Relaxed crystal structures

CsCdP3O9 (Pnma), relaxed in r2SCAN:
{"group": "Pnma", "cell": {"a": 9.619, "b": 7.533, "c": 12.69}, "sites": [["Cs", "4c", 0.1141, 0.25, 0.0838], ["Cd", "4c", 0.4857, 0.25, 0.7212], ["P", "4c", 0.2042, 0.25, 0.5412], ["P", "8d", 0.2479, 0.0517, 0.3506], ["O", "4c", 0.0966, 0.25, 0.6237], ["O", "4c", 0.2928, 0.25, 0.3158], ["O", "4c", 0.3553, 0.25, 0.568], ["O", "8d", 0.1208, 0.0489, 0.868], ["O", "8d", 0.1433, 0.5146, 0.2743], ["O", "8d", 0.1734, 0.0852, 0.4624]]}

SrCdP2O7 (P21/c), relaxed in r2SCAN:
{"group": "P2_1/n", "cell": {"a": 5.447, "b": 8.568, "c": 12.908, "beta": 90.02}, "sites": [["Sr", "4e", 0.2822, 0.3279, 0.2707], ["Cd", "4e", 0.8127, 0.142, 0.0953], ["P", "4e", 0.7409, 0.5315, 0.1728], ["P", "4e", 0.2985, 0.2148, 0.9749], ["O", "4e", 0.6724, 0.3619, 0.1571], ["O", "4e", 0.6257, 0.383, 0.4068], ["O", "4e", 0.9627, 0.1111, 0.2652], ["O", "4e", 0.7577, 0.1067, 0.4417], ["O", "4e", 0.5079, 0.0566, 0.2793], ["O", "4e", 0.0668, 0.328, 0.4567], ["O", "4e", 0.218, 0.208, 0.0874]]}

BiCd2O2(PO4) (Pnma), relaxed in r2SCAN:
{"group": "Pnma", "cell": {"a": 12.379, "b": 5.474, "c": 8.46}, "sites": [["Bi", "4c", 0.0908, 0.25, 0.0127], ["Cd", "4c", 0.107, 0.75, 0.6948], ["Cd", "4c", 0.1052, 0.75, 0.2906], ["P", "4c", 0.1948, 0.25, 0.4618], ["O", "8d", 0.9947, 0.0019, 0.1574], ["O", "8d", 0.126, 0.4824, 0.4926], ["O", "4c", 0.2964, 0.25, 0.5645], ["O", "4c", 0.2243, 0.25, 0.2839]]}

BiCd2O2(PO4) (Cmc21), relaxed in r2SCAN:
{"group": "Cmc2_1", "cell": {"a": 8.532, "b": 11.835, "c": 5.384}, "sites": [["Bi", "4a", 0, 0.0961, 0.25], ["Cd", "8b", 0.3058, 0.1061, 0.7533], ["P", "4a", 0.5, 0.1825, 0.2922], ["O", "8b", 0.1557, 0.9985, 0.0086], ["O", "4a", 0.5, 0.0651, 0.4216], ["O", "4a", 0.5, 0.1736, 0.0037], ["O", "8b", 0.3504, 0.2438, 0.3817]]}

BiCd2O2(PO4) (Pna21), relaxed in r2SCAN:
{"group": "Pna2_1", "cell": {"a": 12.11, "b": 8.524, "c": 5.413}, "sites": [["Bi", "4a", 0.0937, 0.013, 0], ["Cd", "4a", 0.1007, 0.2955, 0.4939], ["Cd", "4a", 0.1085, 0.6903, 0.5024], ["P", "4a", 0.1902, 0.4729, 0.0255], ["O", "4a", 0.0069, 0.8432, 0.2588], ["O", "4a", 0.0095, 0.8442, 0.7551], ["O", "4a", 0.0879, 0.5038, 0.1937], ["O", "4a", 0.1593, 0.484, 0.747], ["O", "4a", 0.2191, 0.092, 0.5848], ["O", "4a", 0.2271, 0.3031, 0.0859]]}

LiCdPO4 (Pnma), relaxed in r2SCAN:
{"group": "Pnma", "cell": {"a": 10.724, "b": 6.302, "c": 4.785}, "sites": [["Li", "4a", 0, 0, 0], ["Cd", "4c", 0.2826, 0.25, 0.9538], ["P", "4c", 0.087, 0.25, 0.3957], ["O", "4c", 0.09, 0.25, 0.7142], ["O", "4c", 0.4541, 0.25, 0.2286], ["O", "8d", 0.1542, 0.0543, 0.2646]]}

BiCd2O2(PO4) (Pnma), relaxed in r2SCAN:
{"group": "Pnma", "cell": {"a": 5.393, "b": 8.565, "c": 12.091}, "sites": [["Bi", "4c", 0.2251, 0.75, 0.8431], ["Cd", "8d", 0.6945, 0.0563, 0.8532], ["P", "4c", 0.2251, 0.25, 0.935], ["O", "8d", 0.9657, 0.9047, 0.7567], ["O", "4c", 0.3781, 0.25, 0.825], ["O", "4c", 0.9397, 0.25, 0.9117], ["O", "8d", 0.2926, 0.1003, 0.9969]]}

BiCd2O2(PO4) (P212121), relaxed in r2SCAN:
{"group": "P2_12_12_1", "cell": {"a": 5.435, "b": 8.504, "c": 12.259}, "sites": [["Bi", "4a", 0.2299, 0.2362, 0.0918], ["Cd", "4a", 0.2142, 0.5432, 0.898], ["Cd", "4a", 0.2215, 0.9431, 0.8915], ["P", "4a", 0.2373, 0.7844, 0.1932], ["O", "4a", 0.0214, 0.594, 0.5044], ["O", "4a", 0.0248, 0.9079, 0.4899], ["O", "4a", 0.0305, 0.2654, 0.3502], ["O", "4a", 0.074, 0.2538, 0.6015], ["O", "4a", 0.2273, 0.3207, 0.7928], ["O", "4a", 0.221, 0.0403, 0.7223]]}

BiCd2O2(PO4) (Cc), relaxed in r2SCAN:
{"group": "Cc", "cell": {"a": 10.804, "b": 24.145, "c": 10.087, "beta": 122.36}, "sites": [["Bi", "4a", 0, 0.073, 0], ["Bi", "4a", 0.0219, 0.4167, 0.5215], ["Bi", "4a", 0.2589, 0.1702, 0.0261], ["Bi", "4a", 0.2827, 0.3268, 0.5339], ["Cd", "4a", 0.1067, 0.4243, 0.2235], ["Cd", "4a", 0.1266, 0.0748, 0.7134], ["Cd", "4a", 0.1483, 0.3129, 0.8104], ["Cd", "4a", 0.1722, 0.1652, 0.3275], ["Cd", "4a", 0.3637, 0.3243, 0.2092], ["Cd", "4a", 0.3682, 0.1866, 0.7265], ["Cd", "4a", 0.4135, 0.0651, 0.314], ["Cd", "4a", 0.4201, 0.4246, 0.8371], ["P", "4a", 0.0075, 0.2741, 0.9945], ["P", "4a", 0.0272, 0.209, 0.5102], ["P", "4a", 0.281, 0.4739, 0.0596], ["P", "4a", 0.2911, 0.0324, 0.5179], ["O", "4a", 0.0625, 0.1226, 0.856], ["O", "4a", 0.0689, 0.3664, 0.3702], ["O", "4a", 0.0796, 0.2237, 0.0999], ["O", "4a", 0.0897, 0.1503, 0.517], ["O", "4a", 0.1182, 0.3216, 0.0331], ["O", "4a", 0.1353, 0.4477, 0.0273], ["O", "4a", 0.1471, 0.2401, 0.6589], ["O", "4a", 0.1515, 0.0353, 0.5241], ["O", "4a", 0.2181, 0.116, 0.167], ["O", "4a", 0.2232, 0.3695, 0.6856], ["O", "4a", 0.2463, 0.4751, 0.4557], ["O", "4a", 0.2616, 0.001, 0.873], ["O", "4a", 0.3145, 0.3724, 0.3617], ["O", "4a", 0.3208, 0.1294, 0.8669], ["O", "4a", 0.3472, 0.0905, 0.5075], ["O", "4a", 0.3705, 0.4308, 0.0298], ["O", "4a", 0.3726, 0.4895, 0.2351], ["O", "4a", 0.3773, 0.2071, 0.5101], ["O", "4a", 0.383, 0.2936, 0.0087], ["O", "4a", 0.4196, 0.0065, 0.6717], ["O", "4a", 0.4472, 0.2403, 0.3198], ["O", "4a", 0.4683, 0.3821, 0.6746], ["O", "4a", 0.4711, 0.126, 0.1791], ["O", "4a", 0.4996, 0.2634, 0.8589]]}

BiCd2O2(PO4) (Cmc21), relaxed in r2SCAN:
{"group": "Cmc2_1", "cell": {"a": 8.526, "b": 11.373, "c": 5.532}, "sites": [["Bi", "4a", 0, 0.0973, 0], ["Cd", "8b", 0.1985, 0.3887, 0.0065], ["P", "4a", 0, 0.333, 0.5232], ["O", "4a", 0, 0.3061, 0.247], ["O", "4a", 0, 0.4657, 0.5692], ["O", "8b", 0.1484, 0.2778, 0.6413], ["O", "8b", 0.1561, 0.0022, 0.2566]]}

MgCdP2O7 (P21/c), relaxed in HSE06:
{"group": "P2_1/n", "cell": {"a": 5.104, "b": 8.172, "c": 12.904, "beta": 94.98}, "sites": [["Cd", "4e", 0.2873, 0.3108, 0.2643], ["Mg", "4e", 0.7906, 0.1421, 0.1102], ["P", "4e", 0.7377, 0.527, 0.1786], ["P", "4e", 0.2622, 0.2156, 0.976], ["O", "4e", 0.6322, 0.3556, 0.1628], ["O", "4e", 0.6051, 0.3934, 0.3959], ["O", "4e", 0.9521, 0.1317, 0.2654], ["O", "4e", 0.732, 0.0995, 0.4333], ["O", "4e", 0.492, 0.0339, 0.2598], ["O", "4e", 0.0492, 0.3285, 0.4832], ["O", "4e", 0.139, 0.2227, 0.0784]]}

Cs2CdP2O7 (Pnma), relaxed in HSE06:
{"group": "Pnma", "cell": {"a": 16.534, "b": 5.543, "c": 10.118}, "sites": [["Cs", "4c", 0.4227, 0.75, 0.1429], ["Cs", "4c", 0.3922, 0.25, 0.5247], ["Cd", "4c", 0.3092, 0.25, 0.8871], ["P", "4c", 0.2334, 0.75, 0.7281], ["P", "4c", 0.4097, 0.75, 0.7634], ["O", "8d", 0.2206, 0.5228, 0.8094], ["O", "8d", 0.4073, 0.5221, 0.847], ["O", "4c", 0.3258, 0.75, 0.6755], ["O", "4c", 0.1828, 0.75, 0.6032], ["O", "4c", 0.4747, 0.75, 0.6599]]}

Cd2SbO2(PO4) (Cmc21), relaxed in r2SCAN:
{"group": "Cmc2_1", "cell": {"a": 8.518, "b": 12.111, "c": 5.293}, "sites": [["Cd", "8b", 0.1983, 0.1131, 0], ["Sb", "4a", 0, 0.4164, 0.0106], ["P", "4a", 0, 0.183, 0.5452], ["O", "4a", 0, 0.0739, 0.7018], ["O", "4a", 0, 0.1614, 0.2573], ["O", "8b", 0.1487, 0.4984, 0.7626], ["O", "8b", 0.1508, 0.2445, 0.623]]}

Cd2SbO2(PO4) (Cmc21), relaxed in HSE06:
{"group": "Cmc2_1", "cell": {"a": 8.543, "b": 12.37, "c": 5.305}, "sites": [["Cd", "8b", 0.1996, 0.1134, 0], ["Sb", "4a", 0, 0.4196, 0.0071], ["P", "4a", 0, 0.187, 0.5415], ["O", "4a", 0, 0.0855, 0.7162], ["O", "4a", 0, 0.1541, 0.2607], ["O", "8b", 0.1478, 0.4993, 0.7598], ["O", "8b", 0.1497, 0.2491, 0.606]]}
